Relaxed structures from a DFT study of an interstitial O2 molecule in amorphous In-Ga-Zn oxide (In:Ga:Zn = 1:2:1)

They can include metastable forms and reference structures, such as a clean host or a free molecule. Learned potentials proposed many of the starting structures, and made any amorphous part.

A periodic cell (Ga36In18O101Zn18, net moment 2 μB), relaxed in r2SCAN:
173
Lattice="12.9681 0 0 0 12.9681 0 0 0 12.9681" pbc="T T T"
In 8.509 12.813 0.044
Ga 11.387 8.371 0.133
Ga 5.799 10.693 0.102
O 0.037 1.423 0.173
Ga 1.187 6.296 0.251
O 2.642 7.576 0.268
O 2.225 12.598 0.312
O 11.648 10.225 0.365
O 12.72 4.958 0.47
O 5.215 5.213 0.544
Zn 2.572 3.542 0.703
O 6.831 9.222 0.656
O 9.666 8.249 0.809
Ga 8.597 9.82 0.776
O 12.93 7.677 0.877
In 11.117 1.395 1.057
O 3.348 1.826 1.132
O 7.226 11.716 1.14
O 4.714 11.854 1.102
O 7.678 3.639 1.221
Ga 9.205 6.492 1.247
Ga 1.488 1.067 1.351
O 2.275 5.264 1.36
Zn 3.81 6.447 1.37
O 1.755 10.133 1.377
O 9.115 1.097 1.625
Ga 6.549 5.014 1.788
O 7.498 6.562 1.85
Ga 12.827 4.146 2.115
Ga 0.782 8.819 2.097
Ga 11.271 10.91 2.091
O 1.113 2.742 2.238
Zn 6.381 8.146 2.24
O 11.689 12.65 2.244
O 11.298 3.086 2.294
O 9.445 10.614 2.289
Ga 6.033 12.545 2.335
O 6.3 1.427 2.361
Ga 7.933 2.219 2.42
O 10.485 5.899 2.375
In 2.909 11.583 2.38
Zn 4.422 1.889 2.74
O 4.621 7.526 2.737
O 1.31 12.887 2.814
O 12.241 9.588 2.976
O 1.722 7.841 3.324
O 4.307 0.013 3.389
O 6.215 4.718 3.552
O 3.64 3.265 3.812
O 0.412 4.779 3.811
Ga 3.449 8.403 3.834
O 7.307 8.78 3.829
Ga 12.715 0.08 3.886
O 8.746 2.969 3.897
O 3.561 10.261 3.894
O 6.751 11.819 3.892
Ga 10.615 2.818 3.992
Ga 10.649 6.111 4.141
In 8.388 10.609 4.15
In 1.655 3.043 4.265
Zn 0.676 6.646 4.361
O 11.263 1.209 4.517
Ga 4.825 4.273 4.706
O 11.819 7.385 4.804
Ga 11.717 9.497 4.753
O 12.077 11.582 4.928
O 0.968 1.214 5.018
O 10.965 4.387 4.975
In 7.737 4.316 5.141
O 9.075 6.402 5.098
O 9.909 9.462 5.12
In 5.193 12.361 5.13
Ga 7.608 7.628 5.172
O 6.008 3.172 5.621
O 3.351 8.243 5.691
Zn 3.083 10.183 5.868
Zn 10.586 12.838 5.869
O 4.106 5.326 6.039
O 6.861 6.135 6.028
Ga 2.015 0.381 6.225
O 1.729 11.511 6.16
O 8.8 11.538 6.184
O 1.558 3.632 6.323
In 12.607 4.501 6.328
O 0.828 6.359 6.337
O 12.701 9.435 6.333
O 3.806 0.388 6.511
O 7.595 8.773 6.648
O 4.933 10.772 6.646
O 6.209 0.41 6.724
O 9.374 1.234 6.704
Zn 2.741 6.677 6.65
Ga 0.018 11.208 6.813
Ga 9.175 9.755 6.887
O 8.788 4.121 6.997
Ga 5.473 5.836 7.215
In 12.28 7.592 7.157
In 9.286 6.226 7.259
In 5.507 2.398 7.436
Ga 9.981 2.726 7.445
O 11.835 2.818 7.43
Zn 5.855 9.208 7.424
O 11.602 12.215 7.465
O 10.178 8.143 7.62
In 8.049 0.003 7.693
O 11.362 5.667 7.653
Ga 4.965 12.277 7.81
O 1.222 0.709 7.893
Ga 2.438 3.893 7.906
O 5.235 7.421 8.069
O 5.943 4.441 8.256
O 2.246 8.417 8.321
O 2.992 9.368 8.282
O 3.692 2.628 8.43
O 2.744 5.644 8.437
Ga 0.058 1.981 8.586
O 9.152 10.348 8.682
O 0.845 11.021 8.715
O 7.005 1.953 8.877
Zn 10.585 11.752 8.947
O 6.512 12.111 8.973
O 3.73 11.964 9.146
Ga 1.939 12.45 9.131
O 1.156 3.37 9.179
In 7.696 3.972 9.208
O 12.608 8.235 9.188
O 9.7 3.075 9.296
O 8.919 5.784 9.331
Zn 10.707 4.798 9.35
O 5.904 9.511 9.504
O 9.201 12.942 9.593
In 10.309 8.621 9.725
Ga 5.446 7.763 9.887
Ga 0.212 9.896 9.996
O 12.182 1.465 10.167
Ga 2.957 5.935 10.248
In 7.738 10.415 10.274
O 11.348 10.412 10.281
Zn 4.739 10.901 10.386
O 1.949 0.643 10.54
In 6.544 0.693 10.508
In 3.25 2.438 10.501
Zn 12.717 6.804 10.538
O 3.703 7.602 10.536
In 10.097 1.527 10.699
O 11.933 4.966 10.724
O 8.487 8.486 10.653
O 4.049 4.572 10.865
Zn 0.597 4.033 11.03
O 6.336 6.61 10.973
Zn 8.324 6.638 11.138
O 4.748 1.242 11.336
O 7.111 4.027 11.281
O 1.381 6.029 11.264
O 1.444 9.57 11.316
O 11.26 7.701 11.433
Ga 0.376 0.73 11.487
O 6.424 11.602 11.497
O 12.909 11.904 11.566
Ga 5.606 5.07 11.696
O 8.007 1.487 11.801
O 1.891 3.034 11.929
Ga 2.992 8.714 11.896
Ga 11.12 11.346 11.924
O 4.327 9.971 12.028
O 9.132 10.835 12.21
O 10.527 0.117 12.314
O 10.169 2.959 12.355
Ga 8.356 3.387 12.495
Zn 11.035 4.766 12.482
O 9.198 5.552 12.579
Zn 1.218 11.026 12.729
Zn 3.931 0.38 12.824

A periodic cell (Ga36In18O101Zn18, net moment 2 μB), relaxed in HSE06:
173
Lattice="12.9681 0 0 0 12.9681 0 0 0 12.9681" pbc="T T T"
In 8.521 12.812 0.049
Ga 11.382 8.387 0.146
Ga 5.801 10.693 0.098
O 0.039 1.417 0.171
O 2.637 7.58 0.25
Ga 1.182 6.302 0.252
O 2.233 12.604 0.31
O 11.634 10.239 0.385
O 12.71 4.97 0.478
O 5.231 5.226 0.527
Zn 2.567 3.537 0.687
O 6.834 9.241 0.687
O 9.67 8.271 0.838
Ga 8.598 9.837 0.796
O 12.926 7.689 0.878
In 11.127 1.384 1.062
O 3.353 1.828 1.14
O 7.224 11.735 1.128
O 4.72 11.85 1.104
O 7.662 3.619 1.203
Ga 1.493 1.064 1.35
O 2.279 5.264 1.336
Zn 3.811 6.452 1.346
Ga 9.195 6.516 1.261
O 1.74 10.144 1.385
O 9.118 1.124 1.6
Ga 6.551 5.005 1.777
O 7.49 6.554 1.872
Ga 12.841 4.136 2.104
Ga 0.769 8.831 2.102
Ga 11.26 10.919 2.11
O 1.12 2.736 2.236
O 11.309 3.08 2.283
Zn 6.377 8.143 2.262
O 9.435 10.631 2.314
Ga 6.038 12.536 2.34
O 11.681 12.658 2.258
O 6.312 1.414 2.395
Ga 7.934 2.224 2.426
O 10.445 5.91 2.41
In 2.909 11.58 2.376
O 4.608 7.519 2.734
Zn 4.421 1.873 2.751
O 1.31 12.879 2.803
O 12.231 9.598 2.988
O 1.7 7.837 3.317
O 4.32 12.959 3.397
O 6.206 4.638 3.522
O 3.635 3.232 3.846
O 0.424 4.77 3.792
Ga 3.427 8.388 3.823
O 7.321 8.776 3.847
Ga 12.725 0.087 3.889
O 8.757 2.985 3.893
O 3.535 10.24 3.861
O 6.756 11.812 3.898
Ga 10.626 2.834 3.983
Ga 10.633 6.114 4.165
In 8.381 10.6 4.169
In 1.651 3.049 4.266
Zn 0.653 6.636 4.351
O 11.285 1.236 4.52
Ga 4.827 4.258 4.705
O 11.807 7.389 4.806
Ga 11.703 9.465 4.756
O 12.085 11.6 4.931
O 1 1.213 5.002
O 10.991 4.394 4.975
In 7.722 4.301 5.146
O 9.905 9.476 5.139
In 5.229 12.405 5.139
O 9.082 6.408 5.16
Ga 7.608 7.615 5.182
O 6.007 3.17 5.638
O 3.335 8.239 5.677
Zn 3.1 10.197 5.825
O 6.779 6.117 5.906
Zn 10.61 12.862 5.874
O 4.09 5.292 6.045
Ga 2.017 0.369 6.222
O 1.728 11.505 6.168
O 8.765 11.517 6.204
O 1.538 3.642 6.324
In 12.602 4.501 6.348
O 0.808 6.363 6.333
O 12.684 9.433 6.331
O 3.806 0.369 6.508
Zn 2.729 6.656 6.62
O 4.946 10.785 6.628
O 6.205 0.435 6.742
O 9.363 1.225 6.706
O 7.604 8.736 6.668
Ga 0.011 11.205 6.793
Ga 9.166 9.743 6.902
O 8.802 4.129 6.981
Ga 5.476 5.836 7.18
In 12.294 7.603 7.177
In 9.342 6.215 7.281
Ga 9.968 2.718 7.441
O 11.821 2.82 7.441
Zn 5.861 9.212 7.413
In 5.518 2.425 7.459
O 11.602 12.204 7.462
O 10.193 8.141 7.645
O 11.388 5.671 7.674
In 8.042 12.959 7.686
Ga 4.95 12.281 7.801
O 1.223 0.711 7.885
Ga 2.431 3.897 7.903
O 5.25 7.411 8.049
O 5.982 4.461 8.231
O 2.24 8.47 8.338
O 3.698 2.649 8.432
O 2.728 5.644 8.438
O 3.037 9.351 8.351
Ga 0.057 1.976 8.583
O 9.148 10.345 8.695
O 0.842 11.026 8.718
O 6.986 1.973 8.9
Zn 10.581 11.753 8.945
O 6.499 12.122 8.966
O 3.728 11.963 9.144
Ga 1.938 12.449 9.121
O 1.146 3.368 9.166
In 7.699 3.978 9.218
O 12.613 8.245 9.195
O 9.689 3.067 9.286
O 8.927 5.77 9.322
Zn 10.712 4.773 9.362
O 5.917 9.495 9.494
O 9.206 12.963 9.57
In 10.323 8.64 9.735
Ga 5.449 7.747 9.864
Ga 0.211 9.909 10
O 12.18 1.459 10.162
Ga 2.959 5.93 10.245
In 7.737 10.388 10.278
O 11.35 10.428 10.288
Zn 4.755 10.892 10.373
O 1.937 0.648 10.523
In 6.532 0.68 10.495
In 3.252 2.427 10.493
O 3.715 7.592 10.531
Zn 12.711 6.811 10.552
In 10.103 1.523 10.686
O 11.928 4.975 10.736
O 8.51 8.492 10.658
O 4.058 4.573 10.854
O 6.344 6.604 10.949
Zn 0.606 4.046 11.014
Zn 8.333 6.642 11.14
O 4.743 1.23 11.32
O 7.119 4.03 11.282
O 1.384 6.032 11.262
O 1.46 9.581 11.303
O 11.277 7.745 11.437
Ga 0.374 0.726 11.483
O 6.438 11.579 11.484
O 12.906 11.905 11.578
Ga 5.612 5.074 11.684
O 7.979 1.454 11.8
O 1.902 3.036 11.907
Ga 3 8.713 11.883
Ga 11.122 11.35 11.938
O 4.333 9.969 12.021
O 9.138 10.845 12.231
O 10.526 0.125 12.309
O 10.134 2.96 12.319
Ga 8.317 3.304 12.486
Zn 11.013 4.766 12.488
O 9.218 5.611 12.595
Zn 1.236 11.029 12.724
Zn 3.942 0.391 12.839

A periodic cell (Ga36In18O101Zn18, charge -1, net moment 1 μB), relaxed in r2SCAN:
173
Lattice="12.9681 0 0 0 12.9681 0 0 0 12.9681" pbc="T T T"
Ga 5.792 10.711 0.04
In 8.504 12.816 0.005
O 0.043 1.459 0.117
Ga 11.381 8.384 0.121
Ga 1.181 6.313 0.22
O 2.608 7.618 0.267
O 11.642 10.237 0.347
O 2.236 12.625 0.254
O 12.72 4.975 0.436
O 5.183 5.23 0.518
Zn 2.611 3.574 0.631
O 6.815 9.242 0.621
O 9.654 8.273 0.792
Ga 8.581 9.846 0.754
O 12.917 7.681 0.88
In 11.121 1.411 1.001
O 4.73 11.889 1.022
O 3.361 1.858 1.086
O 7.236 11.728 1.126
O 7.667 3.658 1.177
Ga 9.185 6.513 1.203
Ga 1.497 1.101 1.292
O 2.277 5.279 1.322
O 1.737 10.162 1.347
Zn 3.785 6.502 1.382
O 9.115 1.132 1.567
Ga 6.531 5.031 1.747
O 7.471 6.587 1.789
Ga 12.849 4.158 2.075
Ga 0.784 8.838 2.076
Ga 11.253 10.921 2.073
O 1.121 2.752 2.203
O 11.309 3.106 2.239
Zn 6.354 8.17 2.211
O 11.663 12.665 2.2
O 6.306 1.443 2.313
O 10.452 5.903 2.336
O 9.43 10.621 2.279
In 2.907 11.624 2.281
Ga 6.026 12.565 2.314
Ga 7.931 2.239 2.379
Zn 4.43 1.911 2.718
O 4.584 7.606 2.729
O 1.285 12.901 2.735
O 12.228 9.599 2.948
O 4.285 0.039 3.288
O 1.733 7.937 3.351
O 6.2 4.756 3.514
Ga 12.705 0.094 3.831
O 8.749 2.999 3.846
O 3.641 3.294 3.77
O 0.432 4.792 3.771
O 7.281 8.773 3.812
O 3.687 10.377 3.829
Ga 10.616 2.84 3.933
Ga 3.463 8.532 3.873
O 6.657 11.756 3.871
Ga 10.644 6.108 4.097
In 8.348 10.616 4.128
In 1.663 3.027 4.229
Zn 0.732 6.651 4.335
O 11.265 1.239 4.465
Ga 4.811 4.309 4.683
O 11.833 7.372 4.738
Ga 11.676 9.389 4.701
O 10.977 4.396 4.927
O 12.056 11.615 4.886
In 4.877 11.908 4.943
O 0.973 1.185 4.965
In 7.734 4.334 5.101
O 9.07 6.394 5.063
Ga 7.599 7.62 5.149
O 9.873 9.428 5.066
O 6.012 3.204 5.571
O 3.379 8.26 5.686
Zn 10.582 12.854 5.811
O 4.07 5.33 6.028
O 6.842 6.133 5.999
Ga 2.001 0.29 6.146
O 1.692 11.417 6.112
O 8.81 11.522 6.135
O 3.789 0.203 6.339
O 1.547 3.601 6.276
In 12.614 4.499 6.286
O 0.828 6.344 6.301
O 12.618 9.43 6.303
Zn 2.956 9.986 6.45
O 9.362 1.24 6.641
O 7.607 8.747 6.637
O 6.179 0.394 6.682
O 4.929 10.662 6.695
Ga 12.925 11.214 6.722
Zn 2.717 6.794 6.784
Ga 9.188 9.735 6.848
O 8.801 4.123 6.951
Ga 5.453 5.799 7.188
In 9.299 6.222 7.23
In 12.322 7.58 7.161
In 5.557 2.359 7.367
Ga 9.983 2.719 7.398
O 11.839 2.808 7.38
Zn 5.869 9.134 7.441
O 11.593 12.256 7.423
In 8.032 -0.001 7.62
O 11.375 5.657 7.622
O 10.193 8.125 7.58
Ga 5.005 12.272 7.702
O 1.252 0.698 7.82
Ga 2.472 3.853 7.832
O 5.254 7.365 8.084
O 5.955 4.402 8.214
O 3.715 2.567 8.337
O 2.78 5.57 8.425
O 2.21 8.163 8.367
O 2.891 9.303 8.376
Ga 0.074 1.957 8.518
O 9.186 10.337 8.637
O 0.813 11.052 8.677
O 7.037 1.94 8.844
Zn 10.605 11.749 8.912
O 6.553 12.06 8.924
O 1.187 3.334 9.122
O 3.766 12.006 9.065
Ga 1.96 12.442 9.067
O 9.71 3.071 9.249
In 7.698 3.963 9.186
O 12.558 8.23 9.178
Zn 10.717 4.788 9.315
O 8.928 5.77 9.299
O 5.923 9.474 9.501
O 9.212 12.94 9.536
In 10.329 8.632 9.695
Ga 5.458 7.735 9.892
Ga 0.252 9.872 9.93
O 12.193 1.466 10.109
Ga 2.96 5.93 10.214
In 7.743 10.427 10.214
O 11.376 10.42 10.253
Zn 4.693 10.846 10.278
In 6.544 0.659 10.446
In 3.262 2.433 10.423
O 1.958 0.638 10.479
Zn 12.72 6.808 10.533
In 10.103 1.518 10.645
O 3.767 7.534 10.62
O 8.504 8.497 10.611
O 11.945 4.96 10.688
O 4.058 4.554 10.83
Zn 0.612 4.025 10.964
O 6.377 6.588 10.959
Zn 8.353 6.647 11.102
O 1.385 6.03 11.24
O 4.764 1.258 11.279
O 7.104 4.012 11.255
O 1.415 9.554 11.308
Ga 0.391 0.745 11.436
O 11.26 7.694 11.429
O 6.442 11.607 11.456
O 12.907 11.933 11.56
Ga 5.603 5.066 11.674
O 8 1.478 11.753
O 1.909 3.033 11.87
Ga 2.984 8.715 11.857
Ga 11.129 11.351 11.893
O 4.304 9.995 11.97
O 9.139 10.843 12.185
O 10.524 0.125 12.272
O 10.163 2.964 12.302
Zn 11.034 4.773 12.448
Ga 8.341 3.348 12.455
O 9.214 5.575 12.543
Zn 1.217 11.04 12.687
Zn 3.952 0.413 12.777

A periodic cell (Ga36In18O101Zn18, charge -1, net moment 1 μB), relaxed in HSE06:
173
Lattice="12.9681 0 0 0 12.9681 0 0 0 12.9681" pbc="T T T"
Ga 5.8 10.701 0.028
In 8.523 12.821 0.013
O 0.052 1.46 0.097
Ga 1.175 6.328 0.23
Ga 11.369 8.416 0.156
O 2.256 12.628 0.246
O 2.605 7.623 0.254
O 12.711 5.001 0.443
O 11.634 10.264 0.4
O 5.192 5.241 0.502
Zn 2.626 3.583 0.601
O 6.819 9.263 0.664
O 9.653 8.313 0.847
Ga 8.577 9.889 0.801
O 12.909 7.702 0.901
In 11.136 1.414 0.991
O 4.749 11.882 1.008
O 3.376 1.868 1.077
O 7.252 11.741 1.122
O 7.65 3.641 1.155
Ga 9.158 6.552 1.209
Ga 1.514 1.111 1.268
O 2.276 5.281 1.308
Zn 3.786 6.507 1.361
O 1.718 10.174 1.369
O 9.122 1.173 1.537
Ga 6.529 5.022 1.735
O 7.449 6.584 1.813
Ga 12.88 4.151 2.054
Ga 0.759 8.86 2.099
Ga 11.241 10.952 2.127
O 1.133 2.747 2.197
O 11.319 3.123 2.199
Zn 6.346 8.175 2.245
O 11.653 12.697 2.213
O 6.32 1.427 2.34
O 9.421 10.648 2.341
In 2.906 11.632 2.253
Ga 6.033 12.555 2.313
Ga 7.929 2.249 2.382
O 10.38 5.896 2.356
Zn 4.431 1.894 2.725
O 4.567 7.603 2.731
O 1.289 12.91 2.7
O 12.212 9.621 2.992
O 4.283 0.012 3.263
O 1.707 7.937 3.354
O 6.191 4.66 3.478
Ga 12.741 0.148 3.813
O 8.76 3.02 3.836
O 3.644 3.265 3.798
O 0.446 4.776 3.752
O 3.658 10.36 3.797
Ga 10.628 2.884 3.893
Ga 3.438 8.518 3.864
O 7.272 8.776 3.855
O 6.631 11.73 3.871
Ga 10.598 6.076 4.103
In 1.669 3.039 4.229
In 8.326 10.614 4.17
Zn 0.723 6.624 4.324
O 11.337 1.332 4.457
Ga 4.818 4.292 4.687
O 11.814 7.317 4.7
Ga 11.616 9.223 4.688
O 1.046 1.185 4.941
O 10.995 4.405 4.926
O 12.079 11.728 4.891
In 4.833 11.834 4.897
In 7.719 4.32 5.106
O 9.064 6.389 5.125
O 9.85 9.413 5.092
Ga 7.588 7.599 5.165
O 6.014 3.21 5.603
O 3.361 8.251 5.674
Zn 10.691 0.001 5.824
O 6.73 6.107 5.852
O 4.044 5.287 6.039
Ga 2.015 0.259 6.136
O 1.685 11.393 6.122
O 8.712 11.453 6.167
O 3.801 0.126 6.294
O 1.523 3.622 6.274
In 12.605 4.503 6.304
O 0.804 6.361 6.3
O 12.582 9.41 6.258
Zn 2.957 9.968 6.462
O 9.366 1.227 6.634
Ga 12.89 11.205 6.627
O 7.633 8.647 6.7
O 4.948 10.645 6.679
O 6.176 0.449 6.751
Zn 2.711 6.77 6.769
O 8.819 4.138 6.934
Ga 9.173 9.706 6.875
Ga 5.452 5.791 7.152
In 12.366 7.601 7.227
In 9.365 6.223 7.254
In 5.583 2.395 7.411
Ga 9.968 2.719 7.391
O 11.827 2.8 7.377
Zn 5.881 9.117 7.433
O 11.599 12.227 7.423
O 11.41 5.663 7.648
O 10.233 8.126 7.618
In 8.036 12.942 7.599
Ga 5.01 12.267 7.672
O 1.273 0.705 7.801
Ga 2.461 3.853 7.827
O 5.249 7.344 8.06
O 5.999 4.431 8.201
O 3.721 2.587 8.337
O 2.754 5.562 8.434
O 2.216 8.157 8.365
O 2.88 9.279 8.377
Ga 0.078 1.947 8.503
O 9.194 10.328 8.656
O 0.819 11.06 8.696
O 7.034 1.975 8.892
Zn 10.609 11.751 8.918
O 6.569 12.041 8.92
O 3.777 12.006 9.042
Ga 1.967 12.439 9.049
O 1.17 3.329 9.106
O 9.709 3.071 9.236
In 7.709 3.979 9.208
O 12.57 8.256 9.212
Zn 10.727 4.772 9.331
O 8.94 5.767 9.292
O 9.224 0.001 9.5
O 5.919 9.449 9.484
In 10.343 8.663 9.723
Ga 5.446 7.712 9.865
Ga 0.253 9.912 9.958
O 12.192 1.448 10.089
Ga 2.957 5.918 10.217
In 7.723 10.404 10.189
O 11.373 10.445 10.279
Zn 4.701 10.836 10.259
In 6.541 0.635 10.424
In 3.267 2.418 10.413
O 1.949 0.641 10.457
In 10.111 1.518 10.625
Zn 12.712 6.828 10.574
O 3.766 7.522 10.611
O 8.519 8.518 10.621
O 11.94 4.978 10.707
O 4.07 4.553 10.82
Zn 0.619 4.042 10.945
O 6.377 6.583 10.932
Zn 8.352 6.665 11.099
O 4.764 1.237 11.25
O 1.387 6.036 11.246
O 7.115 4.023 11.263
O 1.429 9.564 11.316
Ga 0.386 0.733 11.418
O 6.459 11.578 11.443
O 11.273 7.755 11.455
O 12.905 11.929 11.582
Ga 5.609 5.071 11.663
O 7.973 1.439 11.751
O 1.927 3.046 11.843
Ga 2.99 8.711 11.844
Ga 11.128 11.358 11.929
O 4.314 9.985 11.955
O 9.161 10.864 12.236
O 10.529 0.148 12.261
O 10.125 2.975 12.258
Ga 8.298 3.257 12.447
Zn 11.005 4.785 12.461
O 9.234 5.659 12.551
Zn 1.232 11.042 12.693
Zn 3.977 0.421 12.782

A periodic cell (Ga36In18O101Zn18, charge -2), relaxed in r2SCAN:
173
Lattice="12.9681 0 0 0 12.9681 0 0 0 12.9681" pbc="T T T"
O 0.057 1.511 0.135
Ga 11.396 8.408 0.132
Ga 1.19 6.306 0.248
O 2.666 7.585 0.312
O 2.253 12.601 0.265
O 11.748 10.239 0.355
O 12.714 4.984 0.468
O 5.207 5.26 0.529
Zn 2.576 3.56 0.624
O 6.828 9.23 0.609
Ga 8.593 9.876 0.827
O 12.947 7.689 0.881
O 9.689 8.299 0.855
O 4.789 11.891 0.949
In 11.101 1.408 0.971
O 3.339 1.852 1.076
O 7.677 3.649 1.179
Ga 9.2 6.546 1.249
O 7.317 11.666 1.208
Ga 1.489 1.079 1.307
O 2.281 5.261 1.347
O 1.799 10.112 1.268
O 9.087 1.129 1.503
Zn 3.801 6.464 1.458
Ga 6.551 5.025 1.755
O 7.484 6.586 1.862
Ga 12.839 4.152 2.099
Ga 0.813 8.848 2.08
Ga 11.297 10.926 2.053
O 1.112 2.742 2.229
O 11.299 3.099 2.238
Zn 6.347 8.187 2.212
In 2.93 11.597 2.221
O 11.67 12.683 2.185
O 6.307 1.418 2.294
O 9.497 10.602 2.35
Ga 6.054 12.533 2.296
Ga 7.931 2.219 2.376
O 10.435 5.908 2.404
Zn 4.433 1.883 2.689
O 1.29 12.856 2.733
O 4.596 7.588 2.8
O 12.286 9.624 2.97
O 4.288 -0.001 3.232
O 1.741 7.936 3.375
O 6.167 4.653 3.486
Ga 12.703 0.09 3.817
O 8.749 2.989 3.84
O 3.644 3.216 3.801
O 0.429 4.804 3.793
O 7.29 8.799 3.811
O 3.68 10.361 3.819
Ga 10.614 2.84 3.935
Ga 3.457 8.524 3.929
O 6.657 11.766 3.889
In 8.364 10.639 4.138
In 1.656 3.028 4.244
Ga 10.629 6.129 4.16
Zn 0.727 6.668 4.382
O 11.271 1.237 4.462
Ga 4.822 4.22 4.717
Ga 11.704 9.605 4.737
O 11.827 7.371 4.811
O 10.965 4.39 4.945
O 12.025 11.605 4.864
In 4.862 11.906 4.919
O 0.969 1.169 4.953
In 7.74 4.346 5.09
O 9.027 6.389 5.125
Ga 7.545 7.611 5.132
O 9.899 9.438 5.094
O 6.074 3.156 5.572
O 6.646 6.129 5.81
O 3.364 8.285 5.763
Zn 10.58 12.874 5.816
Ga 2.01 0.296 6.138
O 1.683 11.426 6.113
O 8.808 11.543 6.107
O 3.995 5.084 6.151
O 3.8 0.199 6.305
O 1.51 3.582 6.281
In 12.614 4.522 6.293
O 0.854 6.382 6.356
O 12.622 9.478 6.355
Zn 2.991 10.051 6.519
O 9.354 1.278 6.617
O 6.2 0.425 6.717
O 7.606 8.687 6.653
O 4.988 10.693 6.677
Ga 9.17 9.736 6.847
Ga 12.965 11.235 6.852
O 8.787 4.161 6.958
Zn 2.635 7.022 7.038
In 12.241 7.585 7.092
Ga 5.412 5.77 7.153
In 9.293 6.256 7.288
In 5.604 2.385 7.392
Ga 9.98 2.749 7.392
O 11.842 2.835 7.39
Zn 5.836 9.107 7.415
O 11.602 12.299 7.414
In 8.064 -0.001 7.628
O 11.353 5.657 7.62
O 10.184 8.157 7.631
Ga 2.578 3.978 7.722
Ga 5.041 12.292 7.707
O 1.253 0.711 7.813
O 5.245 7.328 8.061
O 6.013 4.434 8.205
O 3.743 2.636 8.299
O 3.243 9.516 8.434
Ga 0.132 2.032 8.506
O 2.766 5.666 8.473
O 2.182 8.484 8.517
O 9.14 10.415 8.581
O 0.828 11.07 8.704
O 7.038 1.962 8.889
Zn 10.643 11.773 8.936
O 6.573 12.051 8.932
O 1.27 3.401 9.073
O 12.586 8.134 9.149
O 3.785 12.105 9.069
Ga 1.965 12.486 9.079
O 9.718 3.091 9.243
In 7.712 3.975 9.234
Zn 10.724 4.796 9.323
O 8.938 5.778 9.335
O 9.246 0.042 9.482
O 5.934 9.436 9.468
Ga 0.895 9.452 9.543
In 10.395 8.752 9.735
Ga 5.505 7.685 9.866
Zn 4.282 10.447 9.958
O 12.244 1.578 10.117
In 7.699 10.441 10.144
O 11.313 10.518 10.242
Ga 2.971 5.941 10.274
In 6.515 0.639 10.445
In 3.266 2.475 10.373
O 1.965 0.685 10.482
In 10.136 1.536 10.631
Zn 12.679 6.776 10.566
O 8.52 8.541 10.561
O 11.94 4.941 10.71
O 3.83 7.523 10.661
O 4.092 4.571 10.833
Zn 0.614 4.017 10.912
O 6.435 6.581 10.956
Zn 8.419 6.712 11.129
O 1.632 9.576 11.22
O 4.759 1.308 11.275
O 7.116 4.015 11.291
O 1.385 6.057 11.272
Ga 0.396 0.797 11.446
O 11.258 7.716 11.442
O 6.754 11.721 11.565
O 12.921 12.011 11.617
O 7.994 1.471 11.738
Ga 5.634 5.083 11.691
O 1.922 3.069 11.841
O 4.412 10.006 11.865
Ga 11.173 11.349 11.878
Ga 3.103 8.701 11.955
O 10.526 0.146 12.235
O 10.151 2.983 12.297
O 9.253 10.811 12.304
Ga 8.308 3.238 12.466
Zn 11.018 4.781 12.481
O 9.256 5.665 12.577
Zn 1.219 11.019 12.614
Zn 3.939 0.419 12.738
Ga 5.862 10.728 12.926
In 8.485 12.752 12.901
